Relaxed structures: I-42d AgAlSe2(110) on P21/c La2Si2O7(001)

2 cells of AgAlSe2(110) on 2 of La2Si2O7(001), with [1-10] along [010]; the film is strained by +3.5% and −0.2% in the plane and −1.1% along its normal. The learned potential PET-MAD placed the film on the substrate, for up to three pairs of terminations. DFT then relaxed up to 6 Å on each side of the interface, with the rest of the substrate held and the rest of the film rigid, and the same atoms of each slab alone.

The interface (18 Ag, 18 Al, 24 La, 84 O, 36 Se and 24 Si atoms), relaxed in r2SCAN+rVV10:
204
Lattice="0 8.7458 0 -10.8486 0 0 0 0 51.84" pbc="T T F"
O -7.35 3.251 6.741
O -1.926 3.251 6.741
La -9.165 2.153 7.279
La -3.741 2.153 7.279
O -10.305 3.92 7.364
O -4.88 3.92 7.364
Si -6.441 4.219 7.683
Si -1.016 4.219 7.683
O -6.798 5.777 7.719
O -1.374 5.777 7.719
O -9.602 6.981 8.889
O -4.178 6.981 8.889
O -10.75 1.232 8.952
O -5.326 1.232 8.952
La -6.532 7.543 8.976
La -1.108 7.543 8.976
O -7.909 1.236 9.186
O -2.484 1.236 9.186
O -6.696 3.617 9.228
O -1.272 3.617 9.228
Si -6.564 2.062 9.653
Si -1.139 2.062 9.653
Si -9.378 6.635 10.432
Si -3.954 6.635 10.432
O -9.434 5.079 10.903
O -4.01 5.079 10.903
O -7.995 7.35 10.936
O -2.571 7.35 10.936
La -9.385 0.928 11.201
La -3.961 0.928 11.201
O -6.319 1.913 11.239
O -0.895 1.913 11.239
O -10.627 7.448 11.157
O -5.202 7.448 11.157
O -8.884 2.873 12.33
O -3.459 2.873 12.33
Si -9.274 4.435 12.394
Si -3.849 4.435 12.394
La -6.647 7.076 13.081
La -1.223 7.076 13.081
O -8.04 5.109 13.208
O -2.616 5.109 13.208
O -10.63 4.668 13.274
O -5.206 4.668 13.274
O -8.121 0.295 13.371
O -2.697 0.295 13.371
O -10.71 0.736 13.437
O -5.286 0.736 13.437
La -6.679 2.703 13.564
La -1.255 2.703 13.564
Si -9.477 0.062 14.252
Si -4.053 0.062 14.252
O -9.867 7.246 14.315
O -4.443 7.246 14.315
La -9.354 5.317 15.435
La -3.93 5.317 15.435
O -7.069 6.428 15.38
O -1.645 6.428 15.38
O -8.078 3.097 15.571
O -2.654 3.097 15.571
O -9.307 0.685 15.745
O -3.883 0.685 15.745
O -10.667 3.019 15.827
O -5.243 3.019 15.827
Si -9.303 2.225 16.251
Si -3.879 2.225 16.251
Si -6.782 6.52 16.962
Si -1.358 6.52 16.962
O -10.842 5.727 17.387
O -5.418 5.727 17.387
O -6.779 8.061 17.469
O -1.354 8.061 17.469
O -8.007 5.648 17.643
O -2.583 5.648 17.643
O -9.017 2.318 17.834
O -3.592 2.318 17.834
La -6.731 3.428 17.778
La -1.307 3.428 17.778
O -6.218 1.5 18.898
O -0.794 1.5 18.898
Si -6.608 8.684 18.962
Si -1.184 8.684 18.962
La -9.406 6.043 19.649
La -3.982 6.043 19.649
O -10.799 8.01 19.776
O -5.375 8.01 19.776
O -7.965 8.451 19.843
O -2.54 8.451 19.843
O -5.456 4.078 19.939
O -0.031 4.078 19.939
O -8.045 3.637 20.006
O -2.621 3.637 20.006
La -9.438 1.67 20.133
La -4.014 1.67 20.133
Si -6.809 4.294 20.829
Si -1.384 4.294 20.838
O -7.186 5.86 20.914
O -1.764 5.861 20.91
O -9.792 6.726 21.956
O -4.397 6.688 21.969
La -6.669 7.818 21.981
La -1.289 7.85 21.999
O -5.409 1.291 22.113
O -0.029 1.257 22.059
O -8.065 1.363 22.3
O -6.646 3.641 22.31
O -1.219 3.646 22.319
O -2.591 1.369 22.664
Si -6.677 2.095 22.79
Si -1.15 2.13 22.91
Si -9.553 6.724 23.529
Si -4.104 6.657 23.548
O -2.643 7.214 23.956
O -8.143 7.385 23.997
O -4.536 5.205 24.21
O -10.051 5.262 24.174
O -5.229 7.699 24.187
O -10.664 7.757 24.185
La -9.351 1.117 24.368
O -6.551 1.78 24.358
O -0.608 2.017 24.412
La -4.215 1.18 24.516
O -7.652 4.783 24.852
O -2.174 4.698 25.219
Si -9.134 4.518 25.328
Si -3.733 4.573 25.525
O -4.162 3.063 25.82
La -6.519 6.408 25.805
La -1.001 6.394 25.8
O -9.307 2.984 25.917
O -9.728 5.22 26.719
O -4.259 5.719 26.651
Se -2.583 8.564 27.301
Al -9.192 3.682 27.643
Se -7.303 8.744 27.72
Se -6.939 4.165 27.926
Ag -3.255 2.398 28.026
Al -3.568 6.489 28.105
Se -1.969 4.736 28.307
Ag -8.062 6.4 28.802
Ag -1.237 0.643 29.431
Se -10.215 2.632 29.562
Al -6.155 0.07 29.799
Se -4.816 2.104 30.125
Se -4.804 6.832 30.068
Al -0.613 4.601 30.21
Se -10.309 6.706 30.162
Ag -6.142 4.469 30.356
Se -7.496 0.069 31.837
Ag -8.888 2.344 31.936
Se -2.133 4.353 32.015
Se -1.95 0.413 32.097
Al -3.434 2.31 32.06
Al -8.865 6.857 32.059
Ag -3.196 6.827 32.203
Se -7.699 4.752 32.363
Se -4.803 2.578 34.013
Se -10.227 6.951 34.013
Ag -6.103 0.219 34.151
Al -0.702 0.215 34.159
Al -6.126 4.588 34.159
Ag -0.678 4.592 34.151
Se -10.237 2.231 34.311
Se -4.813 6.604 34.311
Se -2.102 0.048 36.097
Se -7.526 4.421 36.097
Al -8.838 2.402 36.247
Al -3.413 6.775 36.247
Ag -3.391 2.411 36.254
Ag -8.815 6.784 36.254
Se -7.514 0.392 36.394
Se -2.09 4.765 36.394
Se -10.227 2.578 38.191
Se -4.803 6.951 38.191
Al -6.126 0.215 38.337
Ag -0.678 0.219 38.33
Ag -6.103 4.592 38.33
Al -0.702 4.588 38.337
Se -4.813 2.231 38.489
Se -10.237 6.604 38.489
Se -7.536 0.053 40.284
Se -2.112 4.426 40.284
Ag -8.807 2.437 40.444
Al -3.424 2.395 40.422
Al -8.848 6.768 40.422
Ag -3.383 6.81 40.444
Se -2.068 0.409 40.56
Se -7.492 4.782 40.56
Se -4.85 2.561 42.332
Se -10.274 6.934 42.332
Al -0.666 0.258 42.524
Al -6.09 4.631 42.524
Ag -6.461 0.345 42.709
Se -10.295 2.349 42.66
Ag -1.036 4.718 42.709
Se -4.871 6.722 42.66
Al -8.35 2.276 44.014
Ag -2.854 2.647 44.048
Al -2.926 6.649 44.014
Ag -8.279 7.02 44.048
Se -2.013 0.049 44.461
Se -7.437 4.422 44.461
Se -7.452 0.487 45.116
Se -2.028 4.86 45.116

The strained slab of I-42d AgAlSe2(110) alone (18 Ag, 18 Al and 36 Se atoms), relaxed in r2SCAN+rVV10:
72
Lattice="0 8.7458 0 -10.8486 0 0 0 0 32" pbc="T T F"
Se -7.452 4.349 7.126
Se -2.017 8.714 7.125
Se -7.433 0.406 7.769
Se -2.013 4.77 7.773
Ag -2.874 2.153 8.204
Al -8.349 2.556 8.237
Ag -8.295 6.547 8.199
Al -2.921 6.923 8.235
Ag -1.028 0.121 9.526
Ag -6.453 4.5 9.521
Se -10.293 2.485 9.591
Se -4.869 6.861 9.586
Al -6.096 0.202 9.722
Al -0.672 4.572 9.723
Se -4.852 2.269 9.92
Se -10.276 6.638 9.919
Se -7.5 0.042 11.68
Se -2.077 4.417 11.682
Ag -8.809 2.393 11.818
Al -3.42 2.424 11.831
Al -8.844 6.795 11.831
Ag -3.389 6.766 11.815
Se -2.099 0.399 11.958
Se -7.521 4.772 11.957
Se -4.804 2.581 13.769
Se -10.228 6.954 13.769
Ag -6.103 0.222 13.908
Al -0.703 0.219 13.915
Al -6.127 4.592 13.915
Ag -0.679 4.595 13.908
Se -10.238 2.234 14.068
Se -4.813 6.607 14.068
Se -2.102 0.051 15.854
Se -7.527 4.424 15.854
Al -8.838 2.406 16.004
Ag -3.392 2.414 16.011
Ag -8.816 6.787 16.011
Al -3.414 6.779 16.004
Se -7.515 0.395 16.15
Se -2.091 4.768 16.15
Se -10.228 2.581 17.948
Se -4.804 6.954 17.948
Al -6.127 0.219 18.094
Ag -0.679 0.222 18.087
Ag -6.103 4.595 18.087
Al -0.703 4.592 18.094
Se -4.813 2.234 18.246
Se -10.238 6.607 18.246
Se -7.537 0.056 20.041
Se -2.112 4.429 20.041
Ag -8.808 2.44 20.201
Al -3.424 2.398 20.179
Al -8.849 6.771 20.179
Ag -3.383 6.813 20.201
Se -2.068 0.413 20.317
Se -7.493 4.786 20.317
Se -4.851 2.564 22.089
Se -10.275 6.937 22.089
Al -0.667 0.261 22.281
Al -6.091 4.634 22.281
Se -10.296 2.353 22.417
Se -4.872 6.725 22.417
Ag -6.461 0.348 22.466
Ag -1.037 4.721 22.466
Al -8.351 2.28 23.77
Ag -2.855 2.651 23.804
Al -2.927 6.652 23.77
Ag -8.279 7.024 23.804
Se -2.014 0.053 24.218
Se -7.438 4.426 24.218
Se -7.453 0.49 24.873
Se -2.029 4.863 24.873

The interface (18 Ag, 18 Al, 24 La, 84 O, 36 Se and 24 Si atoms), relaxed in r2SCAN+rVV10:
204
Lattice="0 8.7458 0 -10.8486 0 0 0 0 53.76" pbc="T T F"
O -5.429 4.089 7.399
O -0.005 4.089 7.399
O -8.108 3.845 7.568
O -2.684 3.845 7.568
La -9.354 5.597 7.649
La -3.929 5.597 7.649
Si -6.742 4.247 8.297
Si -1.318 4.247 8.297
O -6.934 5.895 8.534
O -1.51 5.895 8.534
O -6.558 3.49 9.731
O -1.134 3.49 9.731
O -9.63 6.728 9.696
O -4.206 6.728 9.696
La -6.665 7.782 9.932
La -1.241 7.782 9.932
O -10.778 1.001 9.985
O -5.353 1.001 9.985
O -7.841 1.152 10.319
O -2.416 1.152 10.319
Si -6.502 2.062 10.503
Si -1.078 2.062 10.503
Si -9.448 6.577 11.302
Si -4.023 6.577 11.302
O -9.46 5.036 11.775
O -4.035 5.036 11.775
O -8.095 7.328 11.793
O -2.671 7.328 11.793
O -10.709 7.409 11.938
O -5.285 7.409 11.938
La -9.436 0.993 12.046
La -4.012 0.993 12.046
O -6.162 2.287 12.079
O -0.738 2.287 12.079
O -8.884 2.873 13.216
O -3.459 2.873 13.216
Si -9.274 4.435 13.28
Si -3.849 4.435 13.28
La -6.647 7.076 13.967
La -1.223 7.076 13.967
O -8.04 5.109 14.094
O -2.616 5.109 14.094
O -10.63 4.668 14.16
O -5.206 4.668 14.16
O -8.121 0.295 14.257
O -2.697 0.295 14.257
O -10.71 0.736 14.323
O -5.286 0.736 14.323
La -6.679 2.703 14.451
La -1.255 2.703 14.451
Si -9.477 0.062 15.138
Si -4.053 0.062 15.138
O -9.867 7.246 15.201
O -4.443 7.246 15.201
La -9.354 5.317 16.322
La -3.93 5.317 16.322
O -7.069 6.428 16.266
O -1.645 6.428 16.266
O -8.078 3.097 16.457
O -2.654 3.097 16.457
O -9.307 0.685 16.631
O -3.883 0.685 16.631
O -10.667 3.019 16.713
O -5.243 3.019 16.713
Si -9.303 2.225 17.137
Si -3.879 2.225 17.137
Si -6.782 6.52 17.849
Si -1.358 6.52 17.849
O -10.842 5.727 18.273
O -5.418 5.727 18.273
O -6.779 8.061 18.355
O -1.354 8.061 18.355
O -8.007 5.648 18.529
O -2.583 5.648 18.529
O -9.017 2.318 18.72
O -3.592 2.318 18.72
La -6.731 3.428 18.665
La -1.307 3.428 18.665
O -6.218 1.5 19.785
O -0.794 1.5 19.785
Si -6.608 8.684 19.848
Si -1.184 8.684 19.848
La -9.406 6.043 20.535
La -3.982 6.043 20.535
O -10.799 8.01 20.663
O -5.375 8.01 20.663
O -7.965 8.451 20.729
O -2.54 8.451 20.729
O -5.456 4.078 20.826
O -0.031 4.078 20.826
O -8.045 3.637 20.892
O -2.621 3.637 20.892
La -9.438 1.67 21.019
La -4.014 1.67 21.019
Si -6.813 4.318 21.705
Si -1.388 4.318 21.709
O -7.226 5.869 21.751
O -1.798 5.872 21.76
O -9.919 6.535 22.841
O -4.532 6.501 22.845
La -6.663 7.784 22.882
La -1.217 7.779 22.912
O -10.778 1.365 23.137
O -7.998 1.386 23.138
O -5.361 1.362 23.101
O -2.544 1.395 23.231
O -6.65 3.704 23.22
O -1.22 3.715 23.226
Si -6.67 2.155 23.678
Si -1.209 2.184 23.749
Si -9.569 6.707 24.412
Si -4.203 6.697 24.416
O -8.221 7.586 24.645
O -2.823 7.52 24.65
O -10.705 7.738 24.984
O -5.304 7.784 24.958
La -9.341 0.938 25.096
La -3.941 0.913 25.08
O -9.503 5.232 25.089
O -4.324 5.26 25.163
O -6.669 1.935 25.293
O -1.119 2.049 25.373
O -4.174 2.929 26.367
O -9.242 2.961 26.455
Si -3.791 4.517 26.488
Si -9.067 4.614 26.523
O -2.257 4.818 26.766
O -7.542 4.932 26.902
La -6.467 3.106 27.265
La -0.806 3.33 27.365
O -10.162 5.048 27.643
O -4.733 4.972 27.789
Se -7.796 8.217 28.408
Se -2.664 7.262 29.242
Al -3.98 5.198 29.343
Ag -9.331 6.33 29.32
Se -8.401 3.154 29.738
Se -2.788 3.174 29.697
Ag -3.784 0.762 29.822
Al -8.826 0.854 29.922
Se -0.095 0.822 30.974
Ag -7.246 7.613 30.977
Se -5.621 5.444 31.138
Al -1.446 7.56 31.257
Se -10.788 5.681 31.421
Al -6.833 3.407 31.499
Se -5.694 1.28 31.601
Ag -1.036 3.283 31.672
Se -2.787 7.886 33.236
Ag -9.737 1.293 33.293
Al -4.128 1.149 33.422
Se -8.279 3.558 33.394
Ag -4.165 5.553 33.358
Al -9.52 5.615 33.45
Se -8.236 7.644 33.523
Se -2.841 3.197 33.607
Se -5.516 1.038 35.365
Se -0.092 5.41 35.365
Ag -6.816 3.397 35.504
Al -1.415 3.4 35.511
Al -6.84 7.773 35.511
Ag -1.392 7.769 35.504
Se -0.102 1.385 35.663
Se -5.526 5.757 35.663
Se -2.815 3.568 37.449
Se -8.239 7.941 37.449
Al -9.551 1.213 37.599
Ag -4.104 1.205 37.606
Ag -9.528 5.578 37.606
Al -4.127 5.586 37.599
Se -8.228 3.223 37.746
Se -2.803 7.596 37.746
Se -0.092 1.038 39.543
Se -5.516 5.41 39.543
Al -6.84 3.4 39.69
Ag -1.392 3.397 39.682
Ag -6.816 7.769 39.682
Al -1.415 7.773 39.69
Se -5.526 1.385 39.842
Se -0.102 5.757 39.842
Se -8.249 3.562 41.636
Se -2.825 7.935 41.636
Ag -9.52 1.179 41.797
Al -4.137 1.221 41.775
Al -9.561 5.593 41.775
Ag -4.096 5.551 41.797
Se -2.781 3.206 41.913
Se -8.206 7.579 41.913
Se -5.564 1.054 43.685
Se -0.139 5.427 43.685
Al -1.379 3.357 43.877
Al -6.803 7.73 43.877
Se -0.16 1.266 44.012
Se -5.585 5.639 44.012
Ag -7.174 3.271 44.061
Ag -1.75 7.644 44.061
Ag -3.568 0.968 45.4
Al -9.064 1.339 45.366
Ag -8.992 5.341 45.4
Al -3.639 5.712 45.366
Se -2.726 3.566 45.814
Se -8.151 7.939 45.814
Se -8.166 3.128 46.468
Se -2.741 7.501 46.468
